Relaxed structures: Cmc21 Si2N2O(100) on P42/mnm SnO2(101)

1 cell of Si2N2O(100) on 1 of SnO2(101), with [001] along [010]; the film is strained by +4.4% and −2.0% in the plane and −0.9% along its normal. The learned potential PET-MAD placed the film on the substrate, for up to three pairs of terminations. DFT then relaxed up to 6 Å on each side of the interface, with the rest of the substrate held and the rest of the film rigid, and the same atoms of each slab alone.

The interface (20 N, 38 O, 20 Si and 14 Sn atoms), relaxed in r2SCAN+rVV10:
92
Lattice="4.7519 0 0 0 5.7317 0 0 0 53.76" pbc="T T F"
O 0.876 0.989 6.782
O 1.494 3.851 6.781
Sn 2.195 2.227 7.654
Sn 0.182 5.092 7.655
O 3.286 0.513 8.353
O 3.84 3.379 8.355
O 1.455 2.027 9.536
O 0.92 4.892 9.537
Sn 2.407 0.357 10.261
Sn 4.72 3.222 10.262
O 3.825 1.568 11.082
O 3.3 4.433 11.081
O 1.452 0.232 12.11
O 0.923 3.098 12.11
Sn 0 1.436 12.922
Sn 2.376 4.302 12.922
O 3.3 2.64 13.734
O 3.828 5.506 13.734
O 0.923 1.306 14.767
O 1.452 4.172 14.767
Sn 2.376 2.51 15.579
Sn 0 5.376 15.579
O 3.3 0.848 16.391
O 3.828 3.714 16.391
O 1.452 2.38 17.424
O 0.923 5.246 17.424
Sn 2.376 0.718 18.236
Sn 0 3.584 18.236
O 3.828 1.922 19.048
O 3.3 4.788 19.048
O 1.43 0.56 20.04
O 0.95 3.445 20.079
Sn 0.016 1.795 20.867
Sn 2.353 4.673 20.909
O 3.812 0.142 21.666
O 3.398 3.093 21.758
O 1.081 1.545 22.572
O 1.445 4.497 22.83
Sn 4.731 0.031 23.486
Sn 2.472 2.753 23.551
O 3.498 1.265 24.338
O 3.731 4.339 24.695
O 1.198 2.501 24.993
Si 3.501 4.423 26.369
Si 1.097 2.792 26.551
N 1.841 4.359 26.784
N 4.202 2.957 26.977
N 4.228 0.063 27.15
N 1.815 1.471 27.422
Si 3.494 1.562 27.691
Si 1.109 5.638 27.685
O 1.304 5.229 29.249
O 3.801 1.677 29.28
Si 3.462 1.428 30.839
Si 1.085 5.488 30.84
N 1.795 1.302 31.215
N 4.172 5.614 31.218
N 4.172 2.75 31.705
N 1.796 4.167 31.709
Si 1.085 2.622 32.086
Si 3.462 4.293 32.085
O 1.35 2.337 33.662
O 3.729 4.576 33.661
Si 1.085 2.622 35.239
Si 3.462 4.293 35.237
N 4.172 2.749 35.616
N 1.795 4.168 35.614
N 1.796 1.302 36.108
N 4.172 5.615 36.104
Si 3.462 1.427 36.483
Si 1.085 5.488 36.484
O 3.729 1.71 38.059
O 1.35 5.202 38.061
Si 3.462 1.428 39.636
Si 1.085 5.488 39.637
N 1.795 1.302 40.012
N 4.172 5.614 40.015
N 4.172 2.75 40.503
N 1.796 4.167 40.507
Si 1.085 2.622 40.883
Si 3.462 4.293 40.882
O 1.373 2.38 42.464
O 3.706 4.563 42.458
Si 1.09 2.604 44.05
Si 3.51 4.234 44.038
N 4.19 2.712 44.392
N 1.844 4.141 44.464
N 4.202 5.598 44.831
N 1.865 1.293 44.873
Si 1.086 5.565 44.895
Si 3.532 1.45 45.486
O 3.823 1.592 46.969

The strained slab of Cmc21 Si2N2O(100) alone (20 N, 10 O and 20 Si atoms), relaxed in r2SCAN+rVV10:
50
Lattice="4.7519 0 0 0 5.7317 0 0 0 35.84" pbc="T T F"
O 1.446 2.446 6.819
Si 1.154 2.619 8.296
N 4.244 2.784 8.92
N 1.825 4.207 8.94
Si 3.459 4.24 8.878
N 4.223 5.666 9.308
N 1.817 1.362 9.404
Si 3.47 1.469 9.732
Si 1.136 5.567 9.743
O 3.764 1.697 11.318
O 1.332 5.222 11.323
Si 3.464 1.445 12.896
Si 1.087 5.506 12.898
N 1.797 1.32 13.273
N 4.173 5.632 13.275
N 4.174 2.768 13.763
N 1.797 4.185 13.767
Si 1.087 2.64 14.143
Si 3.464 4.311 14.142
O 1.352 2.354 15.72
O 3.731 4.594 15.718
Si 1.087 2.64 17.296
Si 3.464 4.311 17.295
N 4.173 2.767 17.674
N 1.797 4.186 17.671
N 1.797 1.319 18.165
N 4.174 5.633 18.162
Si 3.464 1.445 18.541
Si 1.087 5.506 18.542
O 3.731 1.728 20.117
O 1.352 5.22 20.118
Si 3.464 1.445 21.693
Si 1.087 5.506 21.695
N 1.797 1.32 22.07
N 4.173 5.632 22.072
N 4.174 2.768 22.56
N 1.797 4.185 22.564
Si 1.087 2.64 22.94
Si 3.464 4.311 22.939
O 1.375 2.398 24.521
O 3.708 4.581 24.515
Si 1.091 2.622 26.107
Si 3.512 4.251 26.096
N 4.192 2.73 26.45
N 1.846 4.159 26.521
N 1.866 1.311 26.93
N 4.204 5.616 26.889
Si 1.087 5.582 26.952
Si 3.534 1.468 27.543
O 3.824 1.61 29.027
